Relaxed structures from a DFT study of randomly placed S atoms on C sites in TaC (Fm-3m); 12.0 per 100 lattice sites, or 24% of the C sites

They can include metastable forms, forms that only their symmetry keeps from distorting, and reference structures, such as a clean host or a free molecule. Many lattices were held, and may come from another functional. Learned potentials proposed many of the starting structures, and made any amorphous part.

A periodic cell (79 C, 25 S and 104 Ta atoms), relaxed in PBEsol with the lattice free:
208
Lattice="6.9494 -9.1684 6.9409 -11.4822 -6.8742 -0.0976 4.5178 -6.9116 -11.5003" pbc="T T T"
S -0.083 -11.484 -9.365
Ta -2.627 -11.304 -9.36
C -4.736 -16.094 -9.318
S -2.244 -13.809 -9.265
C -4.663 -11.544 -9.305
C -2.279 -9.186 -9.337
C 4.499 -7.016 -9.258
Ta 2.491 -11.54 -9.167
C 2.303 -9.29 -9.219
Ta 4.591 -9.212 -9.217
Ta -6.705 -11.77 -9.147
Ta -4.806 -13.848 -8.955
Ta 0.06 -9.002 -8.981
Ta 2.319 -7.118 -8.918
Ta 0.401 -13.759 -8.816
S -2.205 -15.962 -7.164
Ta -2.39 -18.496 -7.11
Ta -2.376 -9.227 -7.146
Ta -4.796 -16.091 -6.982
C -6.928 -11.514 -7.037
C 6.845 -11.501 -7.002
C -2.3 -11.412 -7.014
C -0.019 -9.25 -6.958
Ta 2.315 -9.268 -7.023
C -4.526 -9.224 -6.981
Ta 4.58 -7.003 -7.022
Ta 0.343 -16.108 -6.898
C 2.416 -16.069 -6.909
C 4.601 -13.792 -6.926
Ta 6.817 -13.781 -6.934
Ta -4.607 -11.478 -6.929
C 2.293 -11.532 -6.911
Ta 4.557 -11.51 -6.896
C 4.528 -9.252 -6.89
Ta -0.064 -6.985 -6.914
C -4.595 -13.795 -6.838
C 0.001 -13.802 -6.811
Ta 2.398 -13.789 -6.825
Ta 0.013 -11.503 -6.785
Ta -2.353 -13.499 -6.721
C 2.275 -7.029 -6.746
Ta 2.252 -4.869 -6.744
Ta -0.068 -18.526 -4.985
C -2.341 -18.31 -4.981
Ta -6.949 -11.265 -4.956
Ta 9.146 -13.621 -4.873
Ta 6.851 -11.516 -4.876
Ta 0.001 -9.302 -4.914
Ta 0.101 -4.837 -4.933
Ta -2.617 -16.095 -4.774
Ta 6.591 -15.855 -4.763
Ta -0.103 -13.578 -4.792
Ta -0.105 -22.76 -4.724
C -0.058 -20.631 -4.672
Ta 2.225 -20.447 -4.721
Ta 4.409 -18.419 -4.682
C 2.206 -18.295 -4.67
Ta -4.47 -13.705 -4.672
Ta 2.223 -11.71 -4.651
Ta -2.294 -11.644 -4.656
C 4.534 -11.577 -4.707
C -4.626 -11.463 -4.664
Ta -4.851 -9.202 -4.654
C -4.606 -6.985 -4.668
C -4.664 -16.066 -4.643
Ta 2.493 -16.085 -4.598
C 4.553 -16.085 -4.636
C 2.244 -13.861 -4.587
C -2.308 -13.848 -4.577
Ta 4.587 -13.764 -4.635
C 6.86 -13.714 -4.638
C -0.033 -11.448 -4.595
Ta 4.801 -9.453 -4.638
S -2.365 -9.191 -4.557
C -6.963 -9.127 -4.6
C -0.106 -7.009 -4.581
Ta -2.234 -6.777 -4.563
Ta 1.992 -6.703 -4.558
C 2.295 -4.514 -4.568
S 6.949 -18.352 -4.501
S -0.074 -16.085 -4.453
Ta -9.069 -9.153 -4.518
S 2.334 -9.144 -4.478
S 4.504 -6.903 -4.517
S 9 -16.181 -4.441
Ta -2.564 -18.243 -2.886
Ta 4.282 -11.508 -2.591
S -6.927 -11.534 -2.474
Ta -4.659 -6.88 -2.526
C -6.972 -6.793 -2.487
S -0.252 -4.34 -2.484
S -0.133 -18.492 -2.412
Ta 2.411 -18.377 -2.422
C 4.577 -13.817 -2.371
Ta -2.549 -13.514 -2.395
Ta -4.415 -11.452 -2.392
C 2.169 -11.48 -2.407
C -4.697 -9.166 -2.43
C -9.199 -9.135 -2.362
S -0.028 -9.122 -2.397
Ta 4.59 -16.168 -2.31
C 2.466 -16.106 -2.285
C 6.923 -16.121 -2.31
S -2.104 -15.995 -2.307
Ta 6.698 -14.076 -2.283
S -0.094 -13.951 -2.339
Ta 2.46 -13.786 -2.322
S 9.204 -13.756 -2.327
C -4.699 -13.719 -2.346
Ta -0.03 -11.549 -2.262
C -2.274 -11.341 -2.339
C 4.61 -9.31 -2.285
Ta -6.922 -8.941 -2.321
C -2.358 -6.909 -2.262
Ta 2.116 -4.706 -2.297
Ta -4.721 -15.916 -2.239
S 6.676 -11.549 -2.168
C 2.305 -6.952 -2.245
Ta 0.032 -6.706 -2.193
Ta -2.644 -4.736 -2.153
Ta 2.505 -9.191 -1.966
Ta -2.546 -9.122 -2.008
Ta 4.59 -7.134 -2.006
Ta 0.066 -1.913 -2.035
Ta 0.428 -16.242 -1.903
S -2.131 -18.364 -0.395
Ta -6.805 -6.749 -0.366
Ta -4.798 -4.643 -0.411
Ta 2.037 -11.574 -0.261
Ta -4.746 -9.438 -0.279
Ta 4.59 -14.071 -0.174
Ta -9.224 -9.468 -0.187
C -6.972 -9.151 -0.206
C -6.99 -4.547 -0.151
C 6.9 -13.84 -0.121
Ta -4.57 -13.729 -0.066
C -2.285 -13.699 -0.051
C -4.598 -11.531 -0.072
C 4.652 -16.191 0.009
C -4.555 -15.911 0.003
C 2.302 -13.825 -0.047
Ta -2.262 -11.464 -0.026
C -0.074 -11.468 0.002
S 4.608 -11.537 0.03
C 0.121 -6.96 0.035
Ta -2.005 -6.86 0
Ta 2.286 -6.859 0.022
C 2.326 -4.697 -0.019
Ta -2.018 -2.621 -0.005
Ta 0.293 -18.308 0.126
Ta 2.435 -16.115 0.076
C 0.027 -16.048 0.128
Ta 0.012 -13.707 0.147
Ta -6.876 -11.503 0.062
C -2.302 -9.152 0.08
C 2.351 -9.23 0.144
Ta 4.634 -8.982 0.087
S -9.164 -6.901 0.054
C 4.603 -6.83 0.114
C -2.28 -4.713 0.057
Ta 0.08 -4.703 0.121
C 0.093 -2.333 0.072
Ta -2.318 -15.837 0.231
Ta 7.084 -11.167 0.188
Ta 0.098 -9.231 0.201
S -4.505 -6.974 0.22
Ta -7.193 -9.374 1.873
Ta 2.121 -14.017 2.215
C -4.548 -13.703 2.225
Ta -4.477 -11.573 2.247
C -6.853 -11.484 2.194
S 2.404 -11.521 2.175
Ta -2.107 -9.165 2.231
S -4.701 -9.09 2.205
Ta 0.007 -16.076 2.263
C -2.286 -15.977 2.299
Ta -4.612 -15.829 2.259
Ta -2.257 -13.664 2.282
C -0.032 -13.734 2.294
S 4.6 -13.505 2.269
C -2.292 -11.428 2.261
Ta -0.152 -11.437 2.276
C 0.112 -9.175 2.338
Ta 2.394 -8.977 2.338
C 4.643 -8.986 2.34
C -2.068 -6.904 2.337
Ta 0.049 -6.904 2.29
C 2.35 -6.84 2.304
Ta 4.624 -6.834 2.301
C 0.104 -4.63 2.327
Ta 2.288 -4.623 2.291
S 6.891 -11.587 2.474
Ta 4.63 -11.051 2.825
Ta -2.302 -15.944 4.368
C 2.198 -13.711 4.389
C -4.543 -11.422 4.417
C -4.546 -15.855 4.528
Ta -4.525 -13.708 4.485
C -2.281 -13.703 4.544
Ta 0.003 -13.721 4.507
C 0.029 -11.438 4.544
Ta 0.023 -9.163 4.521
C 4.626 -6.816 4.503
Ta -2.189 -11.438 4.567
Ta 2.244 -11.358 4.604
C 2.337 -9.103 4.583
Ta 4.681 -8.984 4.592
C 4.65 -11.408 4.856

A periodic cell (79 C, 25 S and 104 Ta atoms), relaxed in PBEsol with the lattice free:
208
Lattice="-11.531 0.0206 -6.7984 -4.7175 9.1898 9.2127 4.6702 9.1415 -9.1884" pbc="T T T"
C -6.915 9.093 -13.705
Ta -4.891 8.731 -13.642
C 0.263 9.149 -11.531
Ta -9.063 6.838 -11.391
C -9.053 9.087 -11.378
Ta -6.991 9.152 -11.386
S -4.358 9.223 -11.396
Ta -9.143 11.248 -11.379
C -6.933 11.4 -11.372
C -6.813 6.838 -11.311
Ta -1.809 8.931 -11.259
Ta -4.826 11.64 -11.041
Ta -2.203 6.828 -9.351
Ta 0.3 9.048 -9.335
Ta -1.823 11.122 -9.265
S -6.784 4.531 -9.178
C -2.261 9.038 -9.158
C 2.432 9.13 -9.181
Ta -9.326 4.627 -9.149
C -9.043 6.909 -9.134
C -4.555 6.942 -9.121
Ta -6.898 7.082 -9.145
C -6.936 9.23 -9.104
Ta -7.038 11.435 -9.067
C -9.201 11.477 -9.118
C -7.025 13.746 -9.085
Ta -9.099 9.187 -9.042
C -4.711 11.488 -8.967
Ta -4.728 9.144 -8.936
Ta -9.208 13.774 -8.921
Ta -2.764 9.232 -7.067
Ta -9.199 2.576 -7.017
S -2.316 11.616 -6.992
C -6.9 2.303 -6.899
Ta -2.553 4.411 -6.885
C -4.671 4.629 -6.872
C -9.145 4.665 -6.866
Ta -9.139 6.834 -6.885
C 2.536 6.824 -6.883
C -6.915 6.875 -6.896
S -2.075 6.911 -6.856
Ta 2.555 9.103 -6.901
C -9.251 9.159 -6.9
S -0.324 9.204 -6.939
C 2.473 11.34 -6.885
C -11.465 2.378 -6.815
Ta -4.785 6.926 -6.823
Ta 0.453 6.962 -6.79
Ta -6.976 9.201 -6.845
Ta -11.525 9.266 -6.759
Ta -9.295 11.446 -6.794
Ta -4.894 11.446 -6.803
Ta 0.392 11.448 -6.781
C -7.052 11.456 -6.804
C -9.289 13.676 -6.786
Ta -6.936 13.714 -6.79
Ta -9.019 15.803 -6.791
S -11.506 16.115 -6.762
Ta -6.858 4.585 -6.668
C -4.856 9.202 -6.728
C -4.775 13.776 -6.737
C -6.899 16.075 -6.737
Ta -2.698 13.994 -6.547
Ta -11.268 6.625 -4.857
Ta -6.597 2.502 -4.764
Ta -9.092 9.088 -4.798
Ta -6.941 6.883 -4.734
Ta 0.411 9.037 -4.662
C -11.422 4.492 -4.559
C -2.248 4.529 -4.602
Ta -9.215 4.732 -4.581
C -6.895 4.653 -4.587
Ta -2.589 6.571 -4.588
C -9.16 6.891 -4.552
C 0.147 6.851 -4.568
C -9.331 11.4 -4.609
C 0.14 11.47 -4.614
Ta -2.091 11.763 -4.64
C -11.56 13.742 -4.614
Ta -9.354 13.73 -4.597
S -9.1 2.172 -4.508
Ta -11.639 2.312 -4.457
C -4.447 2.386 -4.513
Ta -4.605 4.565 -4.549
C -4.714 6.896 -4.537
C -7.005 9.175 -4.516
Ta -4.909 9.238 -4.499
S -2.265 9.189 -4.524
C -4.66 11.407 -4.494
Ta -7.061 11.48 -4.536
Ta -11.578 11.567 -4.521
Ta -4.718 13.493 -4.451
C -7.009 13.663 -4.507
Ta -7.227 15.75 -4.46
C -9.387 15.863 -4.506
S -4.75 16.118 -4.501
Ta 0.156 4.656 -4.407
Ta -0.251 13.76 -4.363
C -2.481 13.895 -4.436
S -11.596 9.032 -4.341
Ta -11.598 15.935 -4.231
Ta -6.827 4.568 -2.512
Ta -9.31 11.704 -2.512
S -7.086 2.177 -2.364
C -4.577 4.55 -2.357
S -0.253 9.207 -2.354
Ta 0.255 11.663 -2.445
Ta -11.635 13.697 -2.42
Ta -0.06 16.051 -2.42
Ta -4.402 2.32 -2.291
C -2.225 2.286 -2.311
Ta 0.066 2.338 -2.329
Ta -2.283 4.463 -2.289
C -0.016 4.562 -2.289
Ta 0.378 6.713 -2.328
S -11.742 6.939 -2.331
S -2.072 6.971 -2.317
S -2.312 11.449 -2.26
C -4.67 13.743 -2.294
C -6.933 15.996 -2.283
Ta -11.386 4.452 -2.193
C -9.142 4.52 -2.183
Ta -4.589 6.772 -2.227
S -7.007 6.993 -2.203
S -9.421 9.145 -2.224
C -4.825 9.151 -2.193
Ta -6.87 9.483 -2.187
C -11.638 11.535 -2.202
Ta -4.866 11.468 -2.229
C -7.089 11.562 -2.213
Ta -6.985 13.727 -2.214
C -13.876 13.791 -2.193
C -9.304 13.753 -2.208
C -0.054 13.824 -2.219
Ta -2.371 13.985 -2.246
Ta -9.298 15.848 -2.177
C -2.303 16.111 -2.226
Ta -9.389 6.568 -2.078
Ta -4.544 16.029 -2.028
Ta -2.787 9.162 -1.875
Ta -11.965 9.45 -1.943
Ta -4.358 4.514 -0.23
Ta -4.677 13.801 -0.184
Ta 0.044 4.543 -0.126
C -2.2 4.626 -0.11
C 0.055 6.867 -0.138
C -0.094 11.395 -0.058
Ta -0.145 0.285 -0.031
C -4.433 2.23 0.013
Ta -2.275 2.296 -0.035
C -9.31 6.807 0.044
Ta -2.597 6.983 0.045
Ta -14.051 9.165 0.001
S -9.379 11.491 -0.008
Ta -0.099 13.49 -0.022
C -2.376 13.75 0.046
S -6.924 4.527 0.092
C -4.76 6.84 0.105
C -11.617 9.131 0.125
Ta -4.797 9.173 0.115
C -7.018 9.265 0.074
C -14.014 11.516 0.06
Ta -6.757 11.496 0.099
C -4.638 11.508 0.085
C -6.88 13.746 0.072
Ta -9.013 14.027 0.133
Ta -2.504 15.979 0.072
Ta -9.578 4.609 0.17
C -13.946 6.901 0.223
Ta -11.639 6.936 0.249
C -2.432 9.206 0.206
Ta -11.912 11.267 0.16
Ta -2.445 11.48 0.248
C -4.672 16.02 0.175
Ta -6.975 7.099 0.315
Ta -9.214 8.981 0.29
Ta -2.023 4.342 1.983
Ta -9.367 6.929 2.196
Ta -11.308 9.249 2.213
S -4.643 4.674 2.271
Ta -2.583 9.377 2.343
C -6.982 11.481 2.338
S -4.757 13.805 2.338
Ta -2.17 13.754 2.327
S -2.263 6.821 2.43
Ta -4.878 7.184 2.386
C -4.78 9.242 2.389
Ta -7.039 9.268 2.377
Ta -4.67 11.315 2.357
C -2.375 11.531 2.39
C -7.056 6.999 2.47
S -13.849 9.219 2.474
C -9.206 9.229 2.458
Ta -9.306 11.521 2.52
S -2.395 4.674 4.472
C -4.751 6.946 4.588
C -2.552 9.317 4.602
Ta -9.06 9.457 4.649
C -4.7 11.546 4.624
Ta -2.449 11.539 4.63
Ta -6.942 11.581 4.61
Ta -6.849 6.937 4.671
S -11.706 9.174 4.687
C -6.96 9.255 4.669
Ta -4.736 9.273 4.679
Ta -2.677 7.173 4.88
Ta -6.963 9.171 6.946
C -4.723 9.241 6.959

A periodic cell (79 C, 25 S and 104 Ta atoms), relaxed in PBEsol with the lattice free:
208
Lattice="-0.0264 -9.215 9.2039 -4.6224 9.1885 9.1906 -13.8187 -2.3065 -2.264" pbc="T T T"
Ta -6.906 -2.074 -0.209
C -13.798 -2.325 0.045
Ta -11.565 -2.286 0.022
Ta -9.316 -0.277 0.011
C -11.575 -0.087 0.035
Ta -4.692 -0.091 0.021
Ta -13.811 -4.586 0.057
C -9.229 -2.409 0.11
C -2.304 -0.028 0.08
Ta -13.82 -0.105 0.3
Ta -7.257 0.266 2.014
C -13.811 -4.611 2.305
C -9.287 -4.564 2.307
Ta -11.568 -4.389 2.291
Ta -4.318 -2.465 2.251
C -11.608 -2.263 2.311
Ta -9.457 -2.326 2.307
C -2.209 -2.282 2.318
Ta -11.512 -0.073 2.329
C -9.334 0.008 2.28
Ta -2.119 -0.007 2.259
C -2.281 2.121 2.276
Ta -13.607 2.199 2.348
C -11.498 2.231 2.322
Ta -13.815 -2.335 2.377
S -6.91 -2.327 2.369
C -13.839 -0.051 2.393
S -4.804 -0.051 2.442
Ta -9.347 2.329 2.552
Ta -6.608 2.292 4.274
C -9.279 -6.748 4.538
Ta -13.739 -4.63 4.53
C -11.58 -4.591 4.488
Ta -9.463 -4.56 4.523
C -2.271 -4.437 4.525
C -13.794 -2.31 4.525
S -6.965 0.011 4.534
Ta -16.243 2.156 4.5
C -4.496 2.22 4.45
C -13.862 -6.874 4.641
Ta -0.181 -4.554 4.593
Ta -4.363 -4.464 4.648
Ta -11.514 -2.302 4.59
C -9.194 -2.303 4.574
C -4.49 -2.266 4.561
Ta -2.274 -2.257 4.636
Ta -9.467 -0.081 4.629
C -16.049 -0.035 4.631
Ta -13.824 0.008 4.585
C -11.6 -0.038 4.595
C -2.241 -0.025 4.593
Ta -2.336 2.134 4.573
C -13.873 2.209 4.649
Ta -11.575 2.21 4.614
C -9.251 2.265 4.602
Ta -13.935 4.306 4.628
C -11.712 4.434 4.617
Ta -9.501 4.591 4.621
S -6.928 -4.575 4.662
Ta -4.667 4.517 4.732
C -16.153 4.629 4.72
S -7.095 4.494 4.79
Ta -11.658 -6.842 4.897
Ta -4.379 -0.045 4.898
Ta -6.642 -2.242 4.959
Ta -13.69 -2.331 6.609
Ta -9.269 -6.763 6.702
Ta -2.261 -4.576 6.683
Ta -11.49 -4.532 6.663
Ta -4.374 2.249 6.658
Ta -9.494 2.308 6.655
Ta -11.591 4.549 6.677
Ta -9.232 -2.342 6.819
Ta -4.535 -2.329 6.798
C -2.219 -2.255 6.829
C -13.739 -0.024 6.841
C -9.197 -0.006 6.783
S -13.925 -9.126 6.933
C -6.95 -6.894 6.898
C -2.353 -6.878 6.936
Ta -4.614 -6.611 6.881
C -9.211 -4.561 6.893
C -13.677 -4.49 6.913
C -4.586 -4.502 6.934
C -16.008 -2.274 6.938
C -11.465 -2.294 6.869
Ta -15.847 -0.222 6.927
Ta -11.568 -0.046 6.872
Ta -2.262 0.052 6.884
S -16.187 2.328 6.88
C -11.572 2.269 6.918
S -6.933 2.311 6.918
C -9.247 4.539 6.927
C -13.858 4.574 6.943
Ta -16.117 4.831 6.895
Ta -9.285 6.678 6.935
Ta -11.388 -9.264 6.957
C -9.296 -9.184 7.002
Ta -7.221 -9.139 7.041
Ta -13.617 -6.604 6.953
C -4.558 0.003 7.024
Ta -13.66 2.29 6.982
C -4.648 4.604 6.992
Ta -18.404 6.725 6.973
C -11.499 -6.865 7.053
Ta -6.95 -4.576 7.13
C -6.871 -2.388 7.078
Ta -6.795 -0.264 7.093
Ta -6.844 4.902 7.17
Ta -13.806 6.795 7.155
Ta -1.968 -2.007 8.914
Ta -9.203 -0.218 8.875
Ta -13.888 0.207 9
C -7.043 -9.115 9.138
C -4.667 -7.034 9.139
Ta -6.741 -6.922 9.138
S -2.331 -4.507 9.114
C -11.542 -0.031 9.108
S -4.474 2.505 9.118
Ta -11.787 -7.193 9.225
C -13.894 -7.137 9.21
Ta -2.61 -7.119 9.202
S -9.292 -6.919 9.199
Ta -4.822 -4.819 9.231
S -11.52 -4.624 9.17
Ta -9.05 -4.413 9.23
S -13.835 -2.427 9.164
C -9.184 -2.31 9.2
Ta -7.083 -2.298 9.223
Ta -11.29 -2.111 9.158
C -6.878 -0.055 9.226
C -16.186 0.028 9.226
Ta -4.607 0.101 9.194
Ta -11.768 2.049 9.226
Ta -16.186 2.174 9.239
S -9.239 2.303 9.197
C -16.206 4.563 9.211
S -11.472 4.601 9.174
Ta -8.963 4.812 9.224
C -9.251 6.933 9.199
Ta -6.95 6.972 9.209
C -4.619 6.975 9.218
C -6.936 -4.609 9.258
S -4.443 -2.348 9.322
Ta -16.346 -2.074 9.252
C -13.942 2.346 9.257
Ta -14.098 4.588 9.253
C -6.908 4.569 9.32
Ta -4.862 4.926 9.277
Ta -13.892 -4.978 9.504
Ta -6.808 2.157 9.563
C -6.981 -6.862 11.349
Ta -11.41 -0.085 11.304
Ta -4.596 -6.742 11.4
Ta -2.184 -5.012 11.413
Ta -6.946 -4.645 11.387
S -2.401 -2.335 11.41
Ta -6.61 -0.229 11.351
S -9.042 0.153 11.356
C -9.25 -4.682 11.536
C -4.642 -4.632 11.546
Ta -13.595 -2.684 11.525
C -11.47 -2.454 11.458
C -6.996 -2.379 11.529
C -16.057 -2.294 11.543
Ta -16.424 -0.224 11.506
S -13.922 -0.121 11.548
C -4.564 -0.104 11.516
C -11.428 2.104 11.489
Ta -13.594 2.458 11.521
Ta -11.62 4.257 11.526
C -9.246 4.636 11.54
Ta -6.878 4.64 11.544
C -4.63 4.589 11.52
C -13.886 -4.829 11.645
Ta -9.269 -2.528 11.572
S -16.086 2.253 11.63
C -6.964 2.288 11.638
Ta -4.675 2.305 11.695
Ta -11.563 -4.718 11.762
Ta -16.192 -4.371 11.807
Ta -9.266 2.551 11.809
Ta -4.859 -2.528 11.856
Ta -9.504 -0.257 13.632
S -2.338 -4.488 13.65
S -11.888 -0.218 13.687
Ta -11.373 -2.6 13.828
C -9.202 -2.416 13.842
Ta -6.935 -2.351 13.844
C -16.323 0.04 13.834
Ta -4.497 -0.048 13.81
S -7.053 0.107 13.816
Ta -11.478 2.186 13.833
C -4.78 2.295 13.786
Ta -6.982 2.584 13.822
C -4.629 -2.34 13.948
Ta -16.418 -2.241 13.853
S -13.906 -2.211 13.859
C -9.25 2.346 13.895
Ta -14.201 0.349 14.035
Ta -4.702 2.362 15.867
C -11.565 -2.342 16.046
S -9.223 0.041 15.994
C -16.158 -2.252 16.12
Ta -4.62 -2.3 16.11
C -4.664 0.042 16.146
C -6.949 -2.206 16.153
Ta -6.717 -0.07 16.338
